Relaxed structures: Imm2 SrSi6N8(010) on R-3m KHoS2(0001)

3 cells of SrSi6N8(010) on 8 of KHoS2(0001), with [100] along [1-210]; the film is strained by +1.7% and −3.9% in the plane and +0.4% along its normal. The learned potential PET-MAD placed the film on the substrate, for up to three pairs of terminations. DFT then relaxed up to 6 Å on each side of the interface, with the rest of the substrate held and the rest of the film rigid, and the same atoms of each slab alone.

The strained slab of Imm2 SrSi6N8(010) alone (96 N, 72 Si and 12 Sr atoms), relaxed in r2SCAN+rVV10:
180
Lattice="-7.9991 0 0 0 -13.8549 0 0 0 30.72" pbc="T T F"
N -4.669 -10.794 6.576
N -1.584 -10.794 6.568
N -4.669 -6.176 6.576
N -1.584 -6.176 6.568
N -4.669 -1.558 6.576
N -1.584 -1.558 6.568
N -3.126 -13.063 6.787
N -3.126 -8.444 6.786
N -3.126 -3.826 6.786
Si -3.125 -11.371 7.081
Si -4.581 -9.264 7.133
Si -1.669 -9.265 7.126
Si -3.125 -6.753 7.08
Si -4.581 -4.646 7.133
Si -1.669 -4.647 7.126
Si -3.125 -2.135 7.08
Si -4.581 -0.028 7.133
Si -1.669 -0.028 7.126
Sr -7.123 -11.219 8.249
Sr -7.123 -6.601 8.249
Sr -7.123 -1.983 8.249
N -5.515 -13.327 8.38
N -0.73 -13.329 8.37
N -5.515 -8.709 8.38
N -0.73 -8.711 8.37
N -5.515 -4.09 8.38
N -0.73 -4.093 8.37
Si -3.12 -11.34 9.501
Si -3.12 -6.722 9.501
Si -3.12 -2.103 9.501
Si -4.758 -13.628 9.877
Si -1.48 -13.631 9.871
Si -4.758 -9.01 9.877
Si -1.48 -9.012 9.871
Si -4.758 -4.392 9.877
Si -1.48 -4.394 9.871
N -3.119 -12.994 10.027
N -3.119 -8.376 10.027
N -3.119 -3.757 10.027
N -4.573 -10.684 10.213
N -1.664 -10.687 10.209
N -4.573 -6.066 10.213
N -1.664 -6.068 10.209
N -1.664 -1.45 10.209
N -4.573 -1.448 10.213
N -5.656 -12.991 11.206
N -0.575 -12.993 11.192
N -5.656 -8.372 11.206
N -0.575 -8.374 11.192
N -5.656 -3.754 11.206
N -0.575 -3.756 11.192
N -7.119 -10.678 11.336
N -7.119 -6.06 11.336
N -7.119 -1.441 11.336
Si -5.492 -11.309 11.543
Si -0.746 -11.314 11.54
Si -5.492 -6.691 11.543
Si -0.746 -6.696 11.54
Si -5.492 -2.072 11.543
Si -0.746 -2.078 11.54
Si -7.119 -13.656 11.855
Si -7.119 -9.038 11.855
Si -7.119 -4.419 11.855
Sr -3.131 -13.538 13.031
N -4.804 -10.977 13.033
N -1.438 -11.01 13.031
Sr -3.131 -8.919 13.031
N -4.804 -6.358 13.033
N -1.438 -6.392 13.031
Sr -3.131 -4.301 13.031
N -1.438 -1.774 13.031
N -4.804 -1.74 13.033
Si -7.119 -13.655 14.209
Si -7.119 -9.037 14.209
Si -7.119 -4.419 14.209
Si -5.493 -11.315 14.519
Si -0.746 -11.318 14.52
Si -5.493 -6.697 14.519
Si -0.746 -6.7 14.52
Si -5.493 -2.078 14.519
Si -0.746 -2.081 14.52
N -7.12 -10.679 14.733
N -7.12 -6.061 14.733
N -7.12 -1.442 14.733
N -5.657 -12.993 14.862
N -0.576 -12.992 14.868
N -5.657 -8.374 14.862
N -0.576 -8.374 14.868
N -5.657 -3.756 14.862
N -0.576 -3.756 14.868
N -4.575 -10.679 15.849
N -4.575 -6.061 15.849
N -4.575 -1.443 15.849
N -1.661 -10.686 15.853
N -1.661 -6.067 15.853
N -1.661 -1.449 15.853
N -3.117 -12.988 15.987
N -3.117 -8.37 15.987
N -3.117 -3.751 15.987
Si -4.744 -13.625 16.196
Si -1.492 -13.627 16.2
Si -4.744 -9.007 16.196
Si -1.492 -9.008 16.2
Si -4.744 -4.388 16.196
Si -1.492 -4.39 16.2
Si -3.119 -11.347 16.51
Si -3.119 -6.728 16.51
Si -3.119 -2.11 16.51
N -5.438 -13.32 17.685
N -0.805 -13.286 17.687
Sr -7.131 -11.229 17.686
N -5.438 -8.701 17.685
N -0.805 -8.668 17.687
Sr -7.131 -6.61 17.686
N -5.438 -4.083 17.685
N -0.805 -4.049 17.687
Sr -7.131 -1.992 17.686
Si -3.119 -11.346 18.863
Si -3.119 -6.728 18.863
Si -3.119 -2.11 18.863
Si -4.742 -13.623 19.171
Si -1.498 -13.617 19.17
Si -4.742 -9.004 19.171
Si -1.498 -8.999 19.17
Si -4.742 -4.386 19.171
Si -1.498 -4.381 19.17
N -3.12 -12.986 19.386
N -3.12 -8.368 19.386
N -3.12 -3.749 19.386
N -4.575 -10.682 19.518
N -1.657 -10.68 19.508
N -4.575 -6.064 19.518
N -1.657 -6.062 19.508
N -4.575 -1.446 19.518
N -1.657 -1.444 19.508
N -5.664 -12.999 20.504
N -0.577 -12.996 20.504
N -5.664 -8.381 20.504
N -0.577 -8.378 20.504
N -5.664 -3.762 20.504
N -0.577 -3.759 20.504
N -7.119 -10.684 20.684
N -7.119 -6.065 20.684
N -7.119 -1.447 20.684
Si -5.485 -11.323 20.826
Si -0.755 -11.32 20.824
Si -5.485 -6.705 20.826
Si -0.755 -6.702 20.824
Si -5.485 -2.087 20.826
Si -0.755 -2.083 20.824
Si -7.121 -13.648 21.203
Si -7.121 -9.029 21.203
Si -7.121 -4.411 21.203
N -4.739 -11.004 22.332
N -1.5 -11.002 22.33
N -4.739 -6.386 22.332
N -1.5 -6.384 22.33
N -4.739 -1.768 22.332
N -1.5 -1.766 22.33
Sr -3.125 -13.531 22.422
Sr -3.125 -8.912 22.422
Sr -3.125 -4.294 22.422
Si -7.12 -13.678 23.646
Si -5.667 -11.565 23.575
Si -0.569 -11.564 23.568
Si -7.12 -9.059 23.646
Si -5.667 -6.947 23.575
Si -0.569 -6.946 23.568
Si -7.12 -4.441 23.646
Si -5.667 -2.329 23.575
Si -0.569 -2.328 23.568
N -7.118 -10.748 23.952
N -7.118 -6.13 23.952
N -7.118 -1.511 23.952
N -5.57 -13.094 24.132
N -0.666 -13.09 24.135
N -5.57 -8.476 24.132
N -0.666 -8.472 24.135
N -5.57 -3.857 24.132
N -0.666 -3.854 24.135
